Relaxed structures from a DFT study of SiMe2Cl2 adsorbed on bare W(110)

They can include metastable forms and reference structures, such as a clean host or a free molecule. Learned potentials proposed many of the starting structures, and made any amorphous part.

A slab (C2Cl2H6SiW64), relaxed in r2SCAN+rVV10 with the first 32 atoms held:
75
Lattice="10.9511 0 0 -3.6504 10.3248 0 0 0 28" pbc="T T F"
W 0.913 1.291 5
W 3.65 1.291 5
W 6.388 1.291 5
W 9.126 1.291 5
W 0 3.872 5
W 2.738 3.872 5
W 5.476 3.872 5
W 8.213 3.872 5
W -0.913 6.453 5
W 1.825 6.453 5
W 4.563 6.453 5
W 7.301 6.453 5
W -1.825 9.034 5
W 0.913 9.034 5
W 3.65 9.034 5
W 6.388 9.034 5
W 0 0 7.235
W 2.738 0 7.235
W 5.476 0 7.235
W 8.213 0 7.235
W -0.913 2.581 7.235
W 1.825 2.581 7.235
W 4.563 2.581 7.235
W 7.301 2.581 7.235
W -1.825 5.162 7.235
W 0.913 5.162 7.235
W 3.65 5.162 7.235
W 6.388 5.162 7.235
W -2.738 7.744 7.235
W 0 7.744 7.235
W 2.738 7.744 7.235
W 5.476 7.744 7.235
W 0.913 1.289 9.477
W 3.652 1.291 9.471
W 6.396 1.287 9.478
W 9.132 1.283 9.485
W -0.001 3.873 9.476
W 2.737 3.87 9.482
W 5.475 3.871 9.477
W 8.211 3.872 9.473
W -0.912 6.453 9.476
W 1.826 6.454 9.482
W 4.565 6.453 9.478
W 7.302 6.453 9.474
W -1.831 9.037 9.476
W 0.912 9.034 9.472
W 3.651 9.036 9.478
W 6.383 9.042 9.487
W 2.756 0.005 11.622
W -0.905 2.602 11.622
W 1.836 2.592 11.631
W 4.568 2.582 11.643
W 7.299 2.598 11.625
W -1.824 5.164 11.642
W 0.911 5.164 11.649
W 6.387 5.158 11.645
W -0.006 7.741 11.643
W 2.726 7.731 11.631
W 5.47 7.718 11.622
W 8.213 7.725 11.626
W 1.812 10.319 11.624
W 0.013 0.01 11.692
W 3.649 5.158 11.651
W 4.551 10.319 11.702
H 9.526 2.846 14.38
Cl -3.325 10.161 14.438
Cl 4.309 10.191 14.439
Si 9.628 0.621 15.446
C 9.643 2.457 15.397
H -0.368 2.839 15.801
H 8.814 2.847 15.994
H 5.97 9.109 17.075
C 5.97 10.198 17.133
H 8.734 0.193 17.683
H 10.505 0.192 17.688

A slab (C2Cl2H6SiW64), relaxed in r2SCAN+rVV10 with the first 32 atoms held:
75
Lattice="10.9511 0 0 -3.6504 10.3248 0 0 0 28" pbc="T T F"
W 0.913 1.291 5
W 3.65 1.291 5
W 6.388 1.291 5
W 9.126 1.291 5
W 0 3.872 5
W 2.738 3.872 5
W 5.476 3.872 5
W 8.213 3.872 5
W -0.913 6.453 5
W 1.825 6.453 5
W 4.563 6.453 5
W 7.301 6.453 5
W -1.825 9.034 5
W 0.913 9.034 5
W 3.65 9.034 5
W 6.388 9.034 5
W 0 0 7.235
W 2.738 0 7.235
W 5.476 0 7.235
W 8.213 0 7.235
W -0.913 2.581 7.235
W 1.825 2.581 7.235
W 4.563 2.581 7.235
W 7.301 2.581 7.235
W -1.825 5.162 7.235
W 0.913 5.162 7.235
W 3.65 5.162 7.235
W 6.388 5.162 7.235
W -2.738 7.744 7.235
W 0 7.744 7.235
W 2.738 7.744 7.235
W 5.476 7.744 7.235
W 0.912 1.291 9.48
W 3.651 1.291 9.479
W 6.389 1.289 9.475
W 9.127 1.29 9.473
W -0.001 3.872 9.475
W 2.736 3.873 9.476
W 5.476 3.872 9.478
W 8.205 3.878 9.483
W 4.572 6.447 9.483
W -0.911 6.452 9.477
W 1.825 6.454 9.474
W 7.3 6.451 9.48
W -1.826 9.033 9.481
W 0.913 9.034 9.48
W 3.65 9.033 9.474
W 6.387 9.035 9.476
W 0 0.007 11.643
W 2.739 0.001 11.649
W 8.214 0 11.639
W -0.914 2.582 11.64
W 1.819 2.579 11.64
W 4.555 2.571 11.633
W 7.3 2.566 11.625
W -1.809 5.168 11.627
W 0.913 5.162 11.642
W 3.634 5.16 11.622
W 0.006 7.747 11.643
W 2.74 7.743 11.642
W -2.729 7.757 11.63
W 5.477 7.761 11.626
W 1.826 10.32 11.641
W 6.388 5.158 11.727
H 7.532 2.101 14.442
H 4.428 2.423 14.408
Cl 6.449 5.425 14.376
H 3.689 3.816 15.224
C 4.445 3.035 15.318
C 7.543 2.582 15.428
H 8.494 3.102 15.546
Si 6.121 3.732 15.627
H 7.477 1.792 16.181
H 4.173 2.384 16.154
Cl 6.171 4.574 17.497

A slab (C2Cl2H6SiW64), relaxed in r2SCAN+rVV10 with the first 32 atoms held:
75
Lattice="10.9511 0 0 -3.6504 10.3248 0 0 0 28" pbc="T T F"
W 0.913 1.291 5
W 3.65 1.291 5
W 6.388 1.291 5
W 9.126 1.291 5
W 0 3.872 5
W 2.738 3.872 5
W 5.476 3.872 5
W 8.213 3.872 5
W -0.913 6.453 5
W 1.825 6.453 5
W 4.563 6.453 5
W 7.301 6.453 5
W -1.825 9.034 5
W 0.913 9.034 5
W 3.65 9.034 5
W 6.388 9.034 5
W 0 0 7.235
W 2.738 0 7.235
W 5.476 0 7.235
W 8.213 0 7.235
W -0.913 2.581 7.235
W 1.825 2.581 7.235
W 4.563 2.581 7.235
W 7.301 2.581 7.235
W -1.825 5.162 7.235
W 0.913 5.162 7.235
W 3.65 5.162 7.235
W 6.388 5.162 7.235
W -2.738 7.744 7.235
W 0 7.744 7.235
W 2.738 7.744 7.235
W 5.476 7.744 7.235
W 0.908 1.297 9.479
W 3.656 1.292 9.475
W 6.392 1.29 9.483
W 9.12 1.299 9.485
W 0.009 3.881 9.455
W 2.744 3.865 9.472
W 5.485 3.865 9.513
W 8.22 3.881 9.485
W 4.568 6.447 9.489
W -0.916 6.453 9.472
W 1.825 6.451 9.474
W 7.289 6.464 9.476
W -1.823 9.037 9.482
W 0.914 9.029 9.476
W 3.653 9.017 9.456
W 6.39 9.05 9.461
W 1.805 2.574 11.609
W -1.821 5.169 11.632
W 0.914 5.157 11.632
W 3.601 5.183 11.643
W -2.732 7.734 11.631
W 0.002 7.729 11.645
W 2.693 7.778 11.628
W -3.603 10.277 11.631
W -0.922 10.321 11.633
W 1.819 10.309 11.62
W 4.559 2.54 11.731
W -0.885 2.598 11.661
W 7.281 2.569 11.733
W 6.431 5.157 11.725
W 5.471 7.779 11.658
W 4.559 10.28 11.651
Cl 8.761 1.538 13.55
Cl 5.038 6.275 13.591
H 3.587 2.484 13.707
Si 6.105 3.433 13.74
C 4.372 2.931 14.368
H 3.884 3.794 14.827
H 4.548 2.156 15.121
H 8.019 4.127 15.167
C 6.997 3.796 15.353
H 6.466 4.582 15.897
H 7.018 2.906 15.988

A slab (C2Cl2H6SiW64), relaxed in rev-vdW-DF2 with the first 32 atoms held:
75
Lattice="10.9873 0 0 -3.6624 10.3589 0 0 0 28.0924" pbc="T T F"
W 0.916 1.295 5.016
W 3.662 1.295 5.016
W 6.409 1.295 5.016
W 9.156 1.295 5.016
W 0 3.885 5.016
W 2.747 3.885 5.016
W 5.494 3.885 5.016
W 8.24 3.885 5.016
W -0.916 6.474 5.016
W 1.831 6.474 5.016
W 4.578 6.474 5.016
W 7.325 6.474 5.016
W -1.831 9.064 5.016
W 0.916 9.064 5.016
W 3.662 9.064 5.016
W 6.409 9.064 5.016
W 0 0 7.259
W 2.747 0 7.259
W 5.494 0 7.259
W 8.24 0 7.259
W -0.916 2.59 7.259
W 1.831 2.59 7.259
W 4.578 2.59 7.259
W 7.325 2.59 7.259
W -1.831 5.179 7.259
W 0.916 5.179 7.259
W 3.662 5.179 7.259
W 6.409 5.179 7.259
W -2.747 7.77 7.259
W 0 7.77 7.259
W 2.747 7.77 7.259
W 5.494 7.77 7.259
W 0.917 1.297 9.508
W 3.656 1.299 9.508
W 6.41 1.294 9.499
W 9.155 1.295 9.505
W 0.005 3.879 9.505
W 2.746 3.885 9.51
W 5.488 3.889 9.508
W 8.241 3.884 9.499
W -0.917 6.475 9.497
W 1.838 6.472 9.505
W 4.577 6.472 9.508
W 7.326 6.474 9.505
W -1.831 9.063 9.505
W 0.916 9.064 9.499
W 3.662 9.065 9.505
W 6.409 9.064 9.509
W 4.596 2.577 11.647
W 0.902 5.189 11.646
W 5.491 -0.001 11.674
W 8.238 0.002 11.677
W 1.827 2.589 11.731
W 7.325 2.593 11.674
W 10.056 2.585 11.663
W -1.829 5.179 11.673
W 3.662 5.184 11.731
W 6.427 5.188 11.661
W -2.743 7.767 11.678
W 0.001 7.768 11.673
W 2.746 7.786 11.663
W 5.501 7.779 11.673
W -0.918 10.339 11.661
W 7.318 10.349 11.673
H 0.429 5.528 14.42
Cl 1.896 2.41 14.465
Cl 3.858 5.178 14.464
C 0.762 5.294 15.447
Si 2.269 4.226 15.47
H -0.066 4.782 15.962
H 0.973 6.246 15.959
H 3.805 3.135 17.067
C 2.913 3.77 17.151
H 2.143 3.224 17.715
H 3.179 4.679 17.712

A slab (C2Cl2H6SiW64), relaxed in vdW-DF2 with the first 32 atoms held:
75
Lattice="11.2424 0 0 -3.7475 10.5994 0 0 0 28.7448" pbc="T T F"
W 0.937 1.325 5.133
W 3.747 1.325 5.133
W 6.558 1.325 5.133
W 9.369 1.325 5.133
W 0 3.975 5.133
W 2.811 3.975 5.133
W 5.622 3.975 5.133
W 8.431 3.975 5.133
W -0.937 6.625 5.133
W 1.873 6.625 5.133
W 4.684 6.625 5.133
W 7.495 6.625 5.133
W -1.874 9.274 5.133
W 0.937 9.274 5.133
W 3.747 9.274 5.133
W 6.558 9.274 5.133
W 0 0 7.428
W 2.811 0 7.428
W 5.622 0 7.428
W 8.431 0 7.428
W -0.937 2.65 7.428
W 1.873 2.65 7.428
W 4.684 2.65 7.428
W 7.495 2.65 7.428
W -1.874 5.299 7.428
W 0.937 5.299 7.428
W 3.747 5.299 7.428
W 6.558 5.299 7.428
W -2.811 7.95 7.428
W 0 7.95 7.428
W 2.811 7.95 7.428
W 5.622 7.95 7.428
W 0.939 1.328 9.734
W 3.747 1.325 9.73
W 6.559 1.324 9.727
W 9.369 1.325 9.73
W 0 3.973 9.728
W 2.811 3.974 9.734
W 5.62 3.975 9.73
W 8.432 3.974 9.727
W -0.939 6.626 9.726
W 1.875 6.625 9.728
W 4.682 6.622 9.734
W 7.495 6.625 9.73
W -1.874 9.275 9.73
W 0.937 9.275 9.727
W 3.748 9.274 9.73
W 6.558 9.274 9.733
W 5.62 -0.001 11.95
W 4.692 2.644 11.937
W 10.298 2.648 11.945
W 7.495 2.651 11.95
W -1.873 5.3 11.949
W 0.93 5.304 11.931
W 6.566 5.303 11.944
W 0 7.948 11.949
W 2.81 7.957 11.945
W -0.938 10.591 11.944
W 8.431 0 11.951
W 1.871 2.647 11.965
W 3.749 5.302 11.965
W -2.809 7.949 11.952
W 5.624 7.954 11.951
W 7.492 10.595 11.952
H 0.509 5.591 15.099
Cl 3.895 5.286 15.442
Cl 1.93 2.509 15.454
C 0.734 5.442 16.158
Si 2.248 4.372 16.39
H -0.135 4.972 16.627
H 0.892 6.423 16.613
H 3.605 3.42 18.235
C 2.716 4.05 18.174
H 1.897 3.546 18.693
H 2.923 4.994 18.684

A slab (C2Cl2H6SiW64), relaxed in rev-vdW-DF2 with the first 32 atoms held:
75
Lattice="10.9873 0 0 -3.6624 10.3589 0 0 0 28.0924" pbc="T T F"
W 0.916 1.295 5.016
W 3.662 1.295 5.016
W 6.409 1.295 5.016
W 9.156 1.295 5.016
W 0 3.885 5.016
W 2.747 3.885 5.016
W 5.494 3.885 5.016
W 8.24 3.885 5.016
W -0.916 6.474 5.016
W 1.831 6.474 5.016
W 4.578 6.474 5.016
W 7.325 6.474 5.016
W -1.831 9.064 5.016
W 0.916 9.064 5.016
W 3.662 9.064 5.016
W 6.409 9.064 5.016
W 0 0 7.259
W 2.747 0 7.259
W 5.494 0 7.259
W 8.24 0 7.259
W -0.916 2.59 7.259
W 1.831 2.59 7.259
W 4.578 2.59 7.259
W 7.325 2.59 7.259
W -1.831 5.179 7.259
W 0.916 5.179 7.259
W 3.662 5.179 7.259
W 6.409 5.179 7.259
W -2.747 7.77 7.259
W 0 7.77 7.259
W 2.747 7.77 7.259
W 5.494 7.77 7.259
W 0.917 1.295 9.503
W 3.673 1.284 9.506
W 6.411 1.296 9.513
W 9.156 1.31 9.493
W -0.003 3.886 9.5
W 2.738 3.863 9.486
W 5.491 3.89 9.529
W 8.236 3.895 9.504
W -0.916 6.472 9.504
W 1.827 6.466 9.497
W 4.581 6.482 9.503
W 7.32 6.476 9.508
W 0.917 9.044 9.49
W -1.835 9.062 9.504
W 3.654 9.067 9.513
W 6.405 9.072 9.511
W 0.018 0.013 11.67
W 2.739 0 11.665
W 5.451 0.011 11.685
W 7.362 2.548 11.677
W 1.822 2.597 11.665
W 4.53 2.612 11.735
W 10.063 2.584 11.669
W -1.815 5.187 11.652
W 0.916 5.186 11.673
W 3.621 5.199 11.688
W 6.421 5.204 11.748
W -2.731 7.789 11.668
W 0.016 7.787 11.665
W 2.726 7.796 11.712
W 5.557 7.751 11.676
W 4.618 10.345 11.697
Cl 5.87 1.576 13.639
Cl 4.271 8.633 13.631
Si 4.604 4.538 13.815
H 7.209 5.312 13.791
C 6.367 4.963 14.455
H 6.779 4.095 14.992
H 2.724 3.614 15.164
H 6.235 5.804 15.156
C 3.731 3.986 15.398
H 4.303 3.197 15.909
H 3.64 4.843 16.085

A slab (C2Cl2H6SiW64), relaxed in vdW-DF2 with the first 32 atoms held:
75
Lattice="11.2424 0 0 -3.7475 10.5994 0 0 0 28.7448" pbc="T T F"
W 0.937 1.325 5.133
W 3.747 1.325 5.133
W 6.558 1.325 5.133
W 9.369 1.325 5.133
W 0 3.975 5.133
W 2.811 3.975 5.133
W 5.622 3.975 5.133
W 8.431 3.975 5.133
W -0.937 6.625 5.133
W 1.873 6.625 5.133
W 4.684 6.625 5.133
W 7.495 6.625 5.133
W -1.874 9.274 5.133
W 0.937 9.274 5.133
W 3.747 9.274 5.133
W 6.558 9.274 5.133
W 0 0 7.428
W 2.811 0 7.428
W 5.622 0 7.428
W 8.431 0 7.428
W -0.937 2.65 7.428
W 1.873 2.65 7.428
W 4.684 2.65 7.428
W 7.495 2.65 7.428
W -1.874 5.299 7.428
W 0.937 5.299 7.428
W 3.747 5.299 7.428
W 6.558 5.299 7.428
W -2.811 7.95 7.428
W 0 7.95 7.428
W 2.811 7.95 7.428
W 5.622 7.95 7.428
W 0.929 1.31 9.696
W 3.744 1.331 9.742
W 6.557 1.33 9.745
W 9.363 1.338 9.722
W 0.004 3.961 9.73
W 2.813 3.981 9.737
W 5.623 3.969 9.731
W 8.441 3.975 9.717
W -0.932 6.618 9.73
W 1.868 6.628 9.725
W 4.679 6.625 9.742
W 7.492 6.627 9.728
W -1.872 9.269 9.722
W 0.939 9.263 9.716
W 3.746 9.278 9.748
W 6.547 9.265 9.739
W 0.027 0.026 11.923
W 10.296 2.657 11.932
W -1.861 5.304 11.938
W 6.573 5.315 11.913
W 0.021 7.944 11.946
W -0.949 10.584 11.935
W 5.572 0.001 11.958
W 8.483 0.003 11.961
W 1.886 2.614 12.01
W 7.524 2.634 11.971
W 4.627 2.678 11.989
W 0.939 5.314 11.99
W 3.762 5.302 11.959
W 5.694 7.907 11.983
W -2.804 7.961 11.95
W 2.765 7.999 11.965
Cl 5.936 1.783 14.033
Cl 4.413 8.809 14.025
Si 2.133 4.095 14.107
H 4.471 5.31 14.394
C 3.681 4.846 15.002
H -0.005 3.42 15.289
C 0.924 3.906 15.589
H 4.175 4.052 15.572
H 3.323 5.615 15.693
H 0.688 4.888 16.01
H 1.398 3.308 16.374
